Computed properties of Ti2LiSb3 (P-4m2)

Ti2LiSb3 was built from Ti2ZnSb3 (P-4m2; itself a constructed crystal) by replacing Zn by Li.

We optimised the atoms and lattice with plane-wave r2SCAN in our DFT code, keeping the symmetry. For comparison we relaxed it with PBEsol (our DFT code).

Computing times, on virtual CPUs of a shared AMD EPYC server
Method | k-points | One run
r2SCAN (our DFT code) | 10×10×5 | 50 s on 1 CPU
PBEsol (our DFT code) | 10×10×5 | 32 s on 1 CPU
LAK (VASP) | 10×10×5 | not given
OFR2 (VASP) | 10×10×5 | not given
HSE06 (our DFT code) | 8×8×4 | 67 s on 4 CPUs
PBEsol+DMFT (w2dynamics) | 10×10×6 | not given
One run is the wall time to compute the 6-atom cell from scratch, at fixed geometry with those k-points, plus any analysis of its bands, orbitals and charges, which differs between methods. DMFT's k-points and times are for primitive cells, which can have fewer atoms, and one run covers its bands and all the iterations of its loop.

The plasma energy is the unscreened one, from the bands' slopes on the Fermi surface, which was sampled on a fine grid of its own, and not on the k-mesh. It is not the plasmon's energy, which is shifted by transitions between bands. Among metals that have been measured, Drude fits to optical data mostly come within 10% of such values for simple and noble metals. They are up to about 40% lower for transition metals and their compounds, and lower still for strongly correlated ones. The mean over directions is a root mean square, and can be far from the value in any one direction: here the values in the basal plane and along c differ by a factor of up to 1.6. The resistivity is only the part that phonons cause in a perfect, ordered crystal, by the Boltzmann equation with harmonic phonons and no thermal expansion. In tests, half of 74 compounds measured 1.1 to 2 times r2SCAN's value, or 1.2 to 2.1 times PBEsol's, in part from their defects. A quarter measured more, carbides often several times as much, and a few about a third less than was computed. With a mean free path under about 3 nm a real metal's resistivity begins to saturate. That is left out, and may be why PBEsol puts titanium's and vanadium's about 25% high. Vanadium's is 60% high in r2SCAN, which makes its coupling too strong. The mean over directions is the inverse of the mean conductivity, and is near a polycrystal's value.

Formation energy (eV/atom): r2SCAN gives −0.427, PBEsol gives −0.422
Volume per atom (Å³): r2SCAN gives 20.36, PBEsol gives 19.66
Resistivity from phonons at 300 K (mean over directions), in μΩ cm: r2SCAN gives 92.6, PBEsol gives 78.3
Drude plasma energy (mean over directions), in eV: r2SCAN gives 2.36, PBEsol gives 2.69

It has no band gap in r2SCAN, and the states at the Fermi level are mainly Ti d. It has none in HSE06 either. LAK in the program VASP disagrees on the formation energy, giving −0.288 eV/atom. Dynamical mean-field theory (PBEsol+DMFT in w2dynamics; U = 3.7 eV and J = 0.57 eV on Ti d; a static U of 2 eV on Sb p) describes the paramagnet at 600 K. Such results depend on U and J, and some true Mott insulators stay metals. The paramagnet is a Fermi liquid. It has a mass enhancement of 1.3 and no large unscreened d moment.

At 0 K, r2SCAN finds no imaginary vibration in a supercell of 192 atoms.

The crystal is tetragonal (P-4m2). Its primitive cell in POSCAR format:
Ti2LiSb3
1.0
3.8671 0 0
0 3.8671 0
0 0 8.1698
Ti Li Sb
2 1 3
Direct
0 0.5 0.2711
0.5 0 0.7289
0 0 0
0.5 0.5 0
0 0.5 0.6337
0.5 0 0.3663